Relaxed structures from a DFT study of the aqueous cleavage of the P-O bond of PO(OH)2-OSi(OH)3 (a cluster model of phosphosilicate glass) by OH⁻; 3 further explicit waters

They can include metastable forms and fragments. Learned potentials proposed many of the starting structures.

The reactants' complex (12 H, 11 O, 1 P and 1 Si atoms, charge -1, singlet), relaxed in B3LYP-D4 in a continuum of water:
25
pbc="F F F"
O -2.008 -0.574 -2.288
P -1.172 0.3 -1.401
O 0.17 0.629 -2.21
O -1.787 1.558 -0.856
O -0.676 -0.544 -0.134
Si 0.481 -1.552 0.47
O 0.299 -1.6 2.086
O 0.278 -3.065 -0.08
O 1.952 -0.996 0.025
O -0.2 2.544 1.084
O -1.193 -3.158 -2.324
O 1.894 1.705 -0.427
O 0.283 0.854 3.192
H -0.391 3.477 1.26
H 1.254 2.154 0.183
H 0.303 -0.719 2.551
H -0.249 -3.172 -0.921
H 2.065 -0.021 -0.075
H -1.55 -2.23 -2.358
H -0.866 2.244 0.404
H 0.842 1.132 -1.678
H 2.616 2.328 -0.592
H -1.971 -3.727 -2.223
H 0.054 1.487 2.467
H -0.428 0.948 3.844

The products' complex (12 H, 11 O, 1 P and 1 Si atoms, charge -1, singlet), relaxed in B3LYP-D4 in a continuum of water:
25
pbc="F F F"
O 1.766 -0.204 -1.095
P 1.229 1.123 -1.574
O -0.089 1.078 -2.299
O 2.383 1.75 -2.493
O -1.796 -0.173 -0.702
Si -1.48 -1.758 -0.393
O -2.54 -2.77 -1.133
O -1.628 -1.999 1.212
O -0.034 -2.175 -1.017
O 1.164 2.169 -0.37
O -1.026 1.751 1.095
O 2.341 -0.706 1.502
O -0.109 -0.36 2.691
H -1.244 0.279 -1.404
H 2.142 2.592 -2.915
H -3.44 -2.831 -0.781
H -1.076 -1.418 1.809
H 0.672 -1.473 -1.062
H 0.344 2.076 0.198
H -1.484 1.104 0.505
H -1.652 2.475 1.249
H 3.006 -0.07 1.804
H 2.176 -0.476 0.551
H 0.798 -0.473 2.309
H -0.423 0.489 2.314

An intermediate (12 H, 11 O, 1 P and 1 Si atoms, charge -1, singlet), relaxed in B3LYP-D4 in a continuum of water:
25
pbc="F F F"
O -0.594 -1.74 1.11
P 0.201 -1.072 2.177
O 1.593 -1.51 2.425
O -0.405 0.026 2.964
O 0.411 -1.192 -1.406
Si -0.31 0.197 -1.922
O -0.061 1.42 -0.869
O 0.376 0.603 -3.349
O -1.915 0.007 -2.127
O 2.244 1.538 0.442
O 2.958 -1.065 -0.106
O -1.889 1.798 1.253
O -3.041 -0.556 0.27
H 2.606 0.629 0.291
H 0.044 -1.567 -0.574
H 0.814 1.484 -0.385
H 0.335 -0.023 -4.087
H -2.43 -0.225 -1.306
H 2.069 1.583 1.395
H 2.666 -1.419 0.756
H 2.172 -1.183 -0.681
H -1.424 1.295 1.951
H -1.266 1.764 0.494
H -2.317 -1.116 0.62
H -2.836 0.325 0.663
